Relaxed structures from a DFT study of the aqueous equilibrium [LaF(H2O)8]²⁺ ⇌ [LaF(OH)(H2O)6]⁺ + H2O + H⁺

They can include metastable forms and fragments. Learned potentials proposed many of the starting structures.

A dissolved species with 12 outer waters (1 F, 40 H, 1 La and 20 O atoms, charge +2, singlet), relaxed in B3LYP-D4 in a continuum of water:
62
pbc="F F F"
La -0.26 0.006 -0.078
F 0.208 -2.236 -0.894
O -2.387 -0.663 -1.415
O 0.184 1.062 2.503
O 1.866 -1.115 1.273
O 1.736 1.725 -0.294
O 0.703 -0.158 -2.566
O -1.133 2.007 -1.759
O -2.15 1.454 1.219
O -1.605 -1.638 1.623
H -3.216 -0.165 -1.214
H -2.676 -1.603 -1.506
H 0.177 0.288 3.104
H -0.725 1.421 2.488
H 2.281 -1.747 0.649
H 2.609 -0.518 1.525
H 2.511 1.195 -0.598
H 2.015 2.14 0.555
H 1.477 0.345 -2.912
H 0.924 -1.094 -2.683
H -0.361 2.518 -2.116
H -1.469 1.495 -2.512
H -2.581 2.166 0.696
H -2.887 0.879 1.526
H -1.037 -1.68 2.426
H -1.599 -2.551 1.252
O -4.72 0.64 -0.713
H -4.654 0.305 0.205
H -4.404 1.565 -0.667
O -3.325 -3.246 -1.563
H -3.208 -3.671 -2.426
H -2.673 -3.686 -0.968
O -4.05 -0.465 1.814
H -3.246 -1.04 1.84
H -4.462 -0.528 2.688
O 1.164 3.312 -2.429
H 1.678 2.795 -3.078
H 1.455 2.904 -1.578
O 3.934 0.144 -1.015
H 3.586 -0.774 -1.061
H 4.215 0.257 -0.082
O 2.376 2.585 2.235
H 2.379 3.481 2.604
H 1.54 2.147 2.53
O 4.068 0.5 1.767
H 4.698 0.265 2.465
H 3.632 1.335 2.056
O 2.927 1.244 -3.406
H 3.383 0.913 -4.194
H 3.478 0.967 -2.644
O 0.376 -1.496 3.511
H 0.683 -2.013 4.271
H 1.061 -1.577 2.805
O -3.333 3.109 -0.629
H -2.53 2.908 -1.169
H -3.455 4.069 -0.651
O -1.362 -3.963 0.188
H -0.649 -3.435 -0.265
H -0.964 -4.8 0.469
O 2.806 -2.44 -1.002
H 1.823 -2.515 -1.1
H 3.169 -3.332 -1.1

A dissolved species with 12 outer waters (1 F, 40 H, 1 La and 20 O atoms, charge +2, singlet), relaxed in B3LYP-D4 in a continuum of water:
62
pbc="F F F"
La 0.436 0.227 -0.33
F 0.365 -2.052 -1.172
O -1.525 0.063 -2.132
O 0.504 0.663 2.345
O 2.563 -1.117 0.44
O 2.437 1.953 0.166
O 2.083 0.093 -2.44
O 0.329 2.511 -1.851
O -1.336 1.972 0.791
O -1.467 -1.267 0.86
H -2.33 0.621 -2.001
H -1.841 -0.863 -2.252
H 0.155 -0.135 2.825
H -0.22 1.315 2.33
H 2.403 -2.082 0.395
H 3.029 -0.991 1.297
H 3.211 1.781 -0.392
H 2.769 1.929 1.093
H 1.529 0.34 -3.217
H 2.388 -0.81 -2.613
H 1.169 2.98 -1.726
H 0.33 2.182 -2.784
H -1.571 2.743 0.233
H -2.193 1.509 0.946
H -1.169 -1.51 1.776
H -1.521 -2.102 0.369
O -1.975 3.781 -1.217
H -1.103 3.495 -1.583
H -2.011 4.746 -1.288
O 1.869 -3.107 3.085
H 1.801 -3.394 2.149
H 2.549 -2.401 3.082
O 0.135 1.031 -4.098
H -0.163 1.201 -5.022
H -0.606 0.605 -3.609
O -3.676 1.681 -1.662
H -3.207 2.544 -1.568
H -4.338 1.804 -2.359
O -1.873 -2.652 -2.375
H -2.479 -3.062 -1.739
H -1.005 -2.58 -1.9
O -1.743 -2.096 5.68
H -2.682 -2.31 5.557
H -1.747 -1.321 6.264
O 3.755 -0.973 2.937
H 3.604 -0.006 3.071
H 4.715 -1.103 2.966
O 2.942 1.62 2.876
H 1.99 1.342 2.863
H 3.017 2.324 3.538
O 1.561 -3.768 0.36
H 2.048 -4.428 -0.155
H 1.029 -3.24 -0.293
O -0.693 1.514 -6.682
H -0.744 2.46 -6.895
H -0.097 1.147 -7.354
O -3.659 0.448 0.881
H -3.013 -0.288 0.812
H -3.812 0.751 -0.038
O -0.414 -1.66 3.304
H 0.39 -2.243 3.3
H -0.89 -1.811 4.154

A dissolved species (1 F, 11 H, 1 La and 6 O atoms, charge +1, singlet), relaxed in B3LYP-D4 in a continuum of water:
19
pbc="F F F"
La -0.179 0.543 -0.286
F 0.476 1.929 -2.007
O -0.967 -0.969 -2.344
O -0.494 2.931 0.876
O -2.499 0.559 0.104
O -0.238 -1.992 0.674
O 1.379 0.558 1.862
O 1.986 -0.852 -1.117
H -1.759 -1.512 -2.202
H -0.299 -1.583 -2.69
H -0.954 2.943 1.73
H 0.301 3.471 1.01
H -3.143 -0.146 -0.049
H -0.523 -2.643 0.014
H -0.855 -2.104 1.415
H 1.626 -0.305 2.23
H 1.074 1.08 2.62
H 2.786 -0.336 -1.305
H 2.281 -1.571 -0.537

A dissolved species (1 F, 7 H, 1 La and 4 O atoms, charge +1, singlet), relaxed in B3LYP-D4 in a continuum of water:
13
pbc="F F F"
La 0.468 -0.479 -0.204
F 1.236 -1.623 -2.017
O -1.655 1.091 -0.145
O 1.89 -0.657 1.624
O 1.492 1.677 -1.307
O -1.354 -2.103 0.789
H -1.521 2.043 -0.275
H -2.253 1.019 0.616
H 2.702 -1.184 1.632
H 1.152 1.944 -2.176
H 1.52 2.494 -0.783
H -1.403 -2.185 1.755
H -2.275 -2.038 0.491

A dissolved species (1 F, 5 H, 1 La and 3 O atoms, charge +1, singlet), relaxed in B3LYP-D4 in a continuum of water:
10
pbc="F F F"
La 0.782 -0.16 0.39
F 2.062 -0.711 2.177
O -1.336 -1.669 0.302
O 1.945 -0.915 -1.457
O -0.159 2.279 0.266
H -2.163 -1.325 0.679
H -1.584 -2.05 -0.556
H 1.75 -0.656 -2.37
H -0.579 2.664 1.052
H -0.719 2.542 -0.482

A dissolved species (1 F, 11 H, 1 La and 6 O atoms, charge +1, singlet), relaxed in B3LYP-D4 in a continuum of water:
19
pbc="F F F"
La -0.138 0.54 -0.315
F 0.571 1.838 -2.083
O -0.97 -1.04 -2.311
O -0.361 2.978 0.751
O -2.466 0.644 0.026
O -0.346 -1.946 0.732
O 1.328 0.55 1.899
O 1.985 -0.932 -1.063
H -1.792 -1.529 -2.148
H -0.336 -1.707 -2.617
H -0.716 3.027 1.652
H 0.436 3.532 0.764
H -3.127 -0.053 -0.079
H -0.94 -1.998 1.498
H -0.701 -2.591 0.099
H 1.507 -0.313 2.306
H 1.012 1.111 2.625
H 2.806 -0.452 -1.254
H 2.248 -1.661 -0.479

A dissolved species (1 F, 13 H, 1 La and 7 O atoms, charge +1, singlet), relaxed in B3LYP-D4 in a continuum of water:
22
pbc="F F F"
La -0.094 0.15 -0.402
F -1.75 1.8 -0.111
O -0.405 -0.232 -2.72
O -2.749 -0.639 -0.324
O 2.501 -0.435 -0.074
O 1.292 2.057 -1.667
O 0.977 1.888 1.429
O -0.44 -0.888 2.062
O 0.009 -2.529 -0.456
H 3.085 0.304 0.155
H 1.425 2.879 -1.17
H -0.317 -2.927 -1.279
H -0.981 -0.939 -3.041
H -3.007 -1.089 0.496
H -0.609 -0.226 2.752
H 0.332 2.393 1.948
H 0.92 2.332 -2.52
H 1.559 1.478 2.088
H -1.155 -1.537 2.157
H -0.43 -3.023 0.254
H -2.876 0.317 -0.146
H 2.713 -1.132 0.567

A dissolved species (1 F, 9 H, 1 La and 5 O atoms, charge +1, singlet), relaxed in B3LYP-D4 in a continuum of water:
16
pbc="F F F"
La 0.432 0.754 0.211
F 0.147 2.361 1.822
O 2.346 1.463 -0.858
O -1.126 -0.752 1.806
O -1.369 1.751 -1.441
O -0.507 -1.211 -1.369
O 1.893 -1.294 0.989
H -0.446 -2.112 -1.015
H -2.233 1.312 -1.486
H 1.439 -2.059 1.376
H 3.259 1.565 -1.148
H -1.715 -1.381 1.359
H -1.411 -1.136 -1.712
H 2.547 -1.664 0.376
H -1.568 2.698 -1.362
H -1.689 -0.295 2.452

A dissolved species (1 F, 7 H, 1 La and 4 O atoms, charge +1, singlet), relaxed in B3LYP-D4 in a continuum of water:
13
pbc="F F F"
La 0.362 0.471 -0.257
F -0.206 2.539 -1.018
O 2.288 -0.297 -1.304
O -1.418 -0.446 -1.976
O 1.093 1.107 2.189
O -1.087 -1.326 1.029
H -1.469 0.017 -2.828
H 2.766 0.18 -1.997
H -1.383 -1.389 -2.202
H 0.396 1.327 2.828
H 1.68 0.49 2.657
H -0.974 -1.383 1.991
H -2.047 -1.291 0.888

A dissolved species (1 F, 15 H, 1 La and 8 O atoms, charge +1, singlet), relaxed in B3LYP-D4 in a continuum of water:
25
pbc="F F F"
La 0.289 -0.041 0.144
F 2.113 -1.043 1.205
O -2.324 0.878 0.784
O 0.252 2.625 0.024
O -0.035 0.598 -2.587
O -1.775 -0.695 -1.189
O 0.201 0.837 2.672
O -0.809 -2.103 1.436
O 1.078 -2.099 -1.36
O 2.711 0.797 -0.731
H -2.687 0.443 1.569
H -2.43 0.219 0.033
H -0.643 2.981 -0.097
H 0.774 3.01 -0.697
H -0.858 0.086 -2.322
H -0.331 1.51 -2.729
H -2.022 -1.625 -1.289
H 1.05 0.822 3.142
H -0.138 1.738 2.793
H -0.6 -2.167 2.382
H -1.778 -2.138 1.388
H 1.484 -2.818 -0.851
H 0.377 -2.522 -1.881
H 2.937 0.584 -1.649
H 3.164 0.124 -0.19

A dissolved species (1 F, 11 H, 1 La and 6 O atoms, charge +1, singlet), relaxed in B3LYP-D4 in a continuum of water:
19
pbc="F F F"
La 0.103 0.563 0.047
F 0.952 1.748 1.834
O -0.064 -1.915 -0.997
O -1.357 2.798 -0.076
O -2.458 -0.026 -0.471
O 1.2 1.289 -1.894
O -0.296 -1.22 2.037
O 2.517 -0.559 0.4
H 0.796 -2.362 -1.048
H -0.414 -1.947 -1.901
H -1.875 2.923 -0.887
H -0.872 3.63 0.043
H -2.669 -0.973 -0.475
H -3.137 0.382 0.09
H 2.113 1.181 -2.188
H -0.215 -2.154 1.786
H 0.25 -1.127 2.834
H 2.595 -1.112 1.194
H 2.83 -1.119 -0.327

A dissolved species (1 F, 15 H, 1 La and 8 O atoms, charge +1, singlet), relaxed in B3LYP-D4 in a continuum of water:
25
pbc="F F F"
La 0.181 -0.091 0.002
F 2.085 -0.749 1.294
O -2.245 1.16 0.408
O 0.755 2.428 -0.646
O -0.851 0.474 -2.615
O -1.914 -1.106 -0.851
O 0.748 1.339 2.264
O -0.898 -1.267 2.146
O 0.92 -2.702 -0.126
O 2.046 -0.361 -1.882
H -2.534 1.139 1.333
H -2.527 0.29 0.019
H 0.887 2.605 -1.591
H 1.525 2.82 -0.204
H -1.475 -0.191 -2.211
H -1.35 1.304 -2.654
H -2.166 -2.037 -0.784
H 1.543 0.769 2.32
H 1.083 2.239 2.127
H -0.872 -0.707 2.938
H -1.837 -1.474 2.015
H 0.306 -3.314 0.308
H 1.597 -2.493 0.548
H 2.966 -0.383 -1.577
H 2.026 0.308 -2.584

A dissolved species (1 F, 11 H, 1 La and 6 O atoms, charge +1, singlet), relaxed in B3LYP-D4 in a continuum of water:
19
pbc="F F F"
La 0.222 0.397 -0.073
F 2.346 1.215 -0.426
O 1.586 -1.948 -0.187
O -0.972 -0.798 -2.126
O -1.167 1.768 1.25
O -0.242 2.234 -1.96
O 1.223 -0.123 2.366
O -1.341 -1.556 0.971
H 2.176 -0.294 2.416
H -1.435 -1.626 -1.924
H -2.288 -1.345 0.982
H 0.444 2.914 -2.055
H -0.982 2.701 1.426
H 2.133 -2.074 -0.978
H -1.068 2.729 -1.834
H 1.057 0.577 3.018
H -1.122 -1.758 1.894
H -1.61 -0.266 -2.628
H 1.04 -2.748 -0.131

A dissolved species (1 F, 11 H, 1 La and 6 O atoms, charge +1, singlet), relaxed in B3LYP-D4 in a continuum of water:
19
pbc="F F F"
La 0.11 0.136 0.004
F 0.216 2.445 -0.167
O 1.707 -0.467 -2.03
O -1.162 -1.835 -0.306
O 0.293 -0.796 2.491
O -2.238 0.938 1.005
O -1.214 0.652 -2.264
O 2.632 0.328 0.89
H -1.542 1.557 -2.385
H 2.461 -1.052 -1.853
H 1.281 -0.831 -2.822
H -2.018 -2.036 -0.707
H 0.623 -0.196 3.179
H -0.512 -1.189 2.862
H -2.24 1.716 1.584
H -2.737 0.262 1.489
H -1.989 0.083 -2.396
H 3.246 0.78 0.289
H 3.084 -0.494 1.137

A dissolved species (1 F, 9 H, 1 La and 5 O atoms, charge +1, singlet), relaxed in B3LYP-D4 in a continuum of water:
16
pbc="F F F"
La 0.55 -0.294 0.821
F 2.561 -0.141 1.918
O -0.801 -1.621 2.145
O 1.002 1.605 -1.001
O -0.812 1.825 1.581
O 1.481 -1.974 -0.99
O -1.41 -0.572 -1.022
H 0.929 -2.098 -1.779
H -0.849 2.582 0.974
H 1.807 1.512 -1.535
H -1.429 0.074 -1.745
H -1.671 -1.966 2.378
H -2.318 -0.592 -0.681
H -1.721 1.707 1.901
H 2.382 -1.844 -1.326
H 0.297 1.798 -1.639

A dissolved species (1 F, 7 H, 1 La and 4 O atoms, charge +1, singlet), relaxed in B3LYP-D4 in a continuum of water:
13
pbc="F F F"
La 0.9 -0.04 0.195
F 3.027 0.636 0.65
O 0.935 -2.332 -0.17
O -0.358 -0.438 2.471
O -1.005 1.764 -0.118
O 0.68 0.259 -2.398
H 0.182 -2.89 -0.411
H -1.001 0.229 2.763
H -0.801 -1.292 2.596
H -1.329 2.212 0.68
H -1.804 1.489 -0.595
H 0.491 -0.538 -2.919
H 0.082 0.941 -2.744

A dissolved species with 12 outer waters (1 F, 35 H, 1 La and 18 O atoms, charge +1, singlet), relaxed in B3LYP-D4 in a continuum of water:
55
pbc="F F F"
La 0.211 1.109 -1.091
F 0.886 2.186 -3.009
O -0.422 -0.891 -2.691
O -0.152 3.554 -0.195
O -2.23 1.348 -1.333
O -0.553 -0.885 0.649
O 1.584 1.299 1.2
O 2.451 -0.279 -1.528
H -1.37 -1.127 -2.596
H 0.113 -1.699 -2.507
H 0.591 3.853 0.375
H -0.983 3.657 0.331
H -2.59 1.326 -0.434
H -0.491 -0.419 1.514
H -1.508 -1.126 0.581
H 2.202 0.527 1.276
H 0.905 1.177 1.9
H 2.873 -0.446 -0.655
H 2.197 -1.178 -1.841
O -3.318 3.716 -1.714
H -4.239 3.584 -1.982
H -2.914 2.791 -1.68
O -3.136 -0.908 -2.127
H -2.839 0.049 -1.889
H -3.862 -0.828 -2.763
O 3.174 -0.876 1.076
H 2.628 -1.693 1.102
H 4.019 -1.062 1.549
O 2.437 -4.906 -3.502
H 3.237 -5.294 -3.113
H 1.822 -5.653 -3.583
O -2.627 3.745 1.004
H -3.029 3.804 0.107
H -2.84 2.841 1.317
O 1.284 -2.868 0.72
H 1.032 -3.6 1.302
H 0.534 -2.218 0.75
O -0.551 0.779 2.887
H -0.518 0.403 3.779
H -1.504 0.967 2.698
O -3.276 -1.243 0.549
H -3.706 -2.047 0.876
H -3.404 -1.233 -0.434
O 1.411 -2.798 -2.039
H 1.384 -3.034 -1.084
H 1.776 -3.573 -2.525
O 5.578 -1.258 2.37
H 5.491 -1.336 3.333
H 6.055 -2.06 2.104
O -3.123 1.121 2.02
H -3.275 0.288 1.512
H -3.846 1.167 2.663
O 2.184 3.964 1.258
H 2.121 2.982 1.346
H 2.126 4.304 2.164

A dissolved species with 12 outer waters (1 F, 35 H, 1 La and 18 O atoms, charge +1, singlet), relaxed in B3LYP-D4 in a continuum of water:
55
pbc="F F F"
La 1.025 0.396 -0.459
F 1.897 1.809 -2.128
O -0.468 -0.288 -2.525
O 1.517 2.59 0.851
O -1.205 0.9 0.495
O 0.149 -2.078 0.19
O 2.635 -0.179 1.532
O 2.569 -1.399 -1.725
H -1.437 -0.12 -2.458
H -0.359 -1.252 -2.663
H 1.393 2.427 1.81
H 0.918 3.331 0.583
H -1.749 0.163 0.176
H -0.736 -2.138 0.643
H 0.077 -2.577 -0.651
H 2.573 -1.13 1.773
H 2.307 0.328 2.31
H 3.052 -0.891 -2.423
H 3.244 -1.907 -1.207
O -3.645 1.577 1.732
H -2.74 1.502 1.348
H -4.019 2.38 1.34
O -4.13 -0.742 0.182
H -3.832 -0.414 -0.694
H -4.126 0.063 0.745
O -2.16 -2.135 1.593
H -2.867 -1.68 1.073
H -1.846 -1.456 2.227
O -3.114 0.417 -2.205
H -3.666 0.495 -2.999
H -2.895 1.34 -1.938
O 4.264 -2.841 -0.155
H 3.604 -3.014 0.557
H 4.474 -3.712 -0.526
O 2.243 -2.903 1.686
H 2.02 -3.478 2.432
H 1.402 -2.74 1.184
O 3.594 0.401 -3.517
H 3.27 0.287 -4.422
H 2.951 1.022 -3.08
O -2.12 2.783 -1.075
H -2.892 3.159 -0.625
H -1.753 2.086 -0.436
O -0.974 0.098 2.999
H -1.048 0.453 2.056
H -1.697 0.524 3.485
O 1.367 1.429 3.374
H 0.495 0.955 3.395
H 1.575 1.671 4.289
O 0.438 -2.916 -2.433
H 1.331 -2.505 -2.323
H 0.558 -3.718 -2.962
O -0.102 4.508 -0.227
H -0.851 3.971 -0.579
H -0.511 5.146 0.377

A dissolved species with 12 outer waters (1 F, 39 H, 1 La and 20 O atoms, charge +1, singlet), relaxed in B3LYP-D4 in a continuum of water:
61
pbc="F F F"
La 0.401 0.847 -0.457
F 2.438 1.759 -1.26
O 0.223 -0.265 -2.861
O 0.52 3.202 0.648
O -2.069 1.184 -0.167
O -0.82 -1.605 0.022
O 0.712 0.432 2.164
O 2.19 -1.192 -0.172
H -0.761 -0.375 -2.923
H 0.645 -1.16 -2.848
H -0.157 3.532 1.284
H 1.39 3.51 1.003
H -2.464 2.043 -0.375
H -1.758 -1.469 0.284
H -0.854 -2.298 -0.675
H 0.763 -0.544 2.308
H -0.17 0.718 2.501
H 3.073 -0.775 -0.048
H 1.981 -1.676 0.656
O -2.466 -0.042 -2.693
H -2.385 0.401 -1.813
H -3.038 -0.822 -2.521
O -0.391 2.715 -2.271
H -1.344 2.621 -2.42
H 0.025 2.518 -3.143
O -1.425 4.03 2.441
H -1.671 3.091 2.629
H -1.038 4.363 3.265
O 0.897 -2.267 2.018
H 0.759 -3.032 2.623
H 0.144 -2.243 1.381
O 1.577 -2.61 -2.482
H 1.882 -2.211 -1.635
H 0.79 -3.14 -2.24
O 2.967 3.927 1.652
H 2.914 4.542 2.398
H 3.16 3.04 2.055
O -4.156 -2.141 -1.867
H -4.002 -1.789 -0.958
H -3.726 -3.01 -1.873
O 0.608 -4.381 3.774
H 0.507 -5.241 3.336
H -0.172 -4.309 4.347
O 4.289 0.542 0.042
H 3.691 1.096 -0.537
H 5.17 0.556 -0.359
O 0.935 1.779 -4.499
H 0.459 1.749 -5.342
H 0.735 0.92 -4.053
O -1.854 1.352 2.494
H -2.581 0.871 2.916
H -1.997 1.268 1.501
O 3.329 1.375 2.52
H 2.4 1.06 2.458
H 3.761 1.034 1.704
O -0.936 -3.661 -1.853
H -1.525 -3.533 -2.613
H -1.164 -4.534 -1.497
O -3.464 -0.913 0.462
H -3.887 -0.828 1.329
H -3.059 -0.013 0.24

A dissolved species with 12 outer waters (1 F, 39 H, 1 La and 20 O atoms, charge +1, singlet), relaxed in B3LYP-D4 in a continuum of water:
61
pbc="F F F"
La 0.114 0.332 0.547
F 1.851 1.324 -0.798
O -0.669 -0.639 -1.83
O 0.431 2.674 1.737
O -2.153 0.728 1.447
O -0.999 -2.088 1.024
O 1.034 0.103 3
O 1.925 -1.641 0.354
H -1.639 -0.674 -1.721
H -0.32 -1.556 -1.914
H -0.447 3.06 1.968
H 0.829 3.285 1.075
H -2.307 1.64 1.744
H -1.727 -1.973 1.678
H -1.325 -2.684 0.307
H 0.553 -0.53 3.597
H 0.95 0.977 3.411
H 2.892 -1.487 0.198
H 1.85 -2.274 1.1
O -3.176 0.298 -0.928
H -2.925 0.441 0.042
H -4.138 0.39 -0.988
O -1.149 2.198 -1.128
H -1.979 1.677 -1.221
H -0.715 2.121 -2.007
O 2.243 -1.745 -3.922
H 1.614 -1.31 -4.518
H 2.685 -1.006 -3.437
O 1.709 3.927 -0.388
H 1.802 2.982 -0.668
H 1.051 4.304 -0.992
O 3.486 0.189 -2.433
H 3.991 0.866 -2.907
H 2.842 0.682 -1.849
O 4.523 -1.144 -0.278
H 5.001 -1.944 -0.543
H 4.303 -0.68 -1.123
O -1.932 4.686 -0.339
H -1.652 3.812 -0.712
H -2.751 4.911 -0.804
O 0.037 1.395 -3.534
H -0.185 0.547 -3.083
H -0.549 1.433 -4.305
O 0.968 -3.309 2.409
H 0.185 -3 1.884
H 0.992 -4.272 2.307
O -0.303 -1.772 4.436
H -1.188 -1.64 4.023
H 0.115 -2.482 3.907
O -2.62 -1.218 3.03
H -3.566 -1.369 3.168
H -2.523 -0.364 2.464
O -1.62 -3.794 -1.029
H -0.738 -3.655 -1.444
H -1.627 -4.721 -0.746
O -2.118 3.638 2.166
H -2.28 4.293 2.861
H -2.162 4.132 1.309
O 0.852 -2.936 -1.872
H 1.297 -2.545 -1.083
H 1.357 -2.592 -2.65
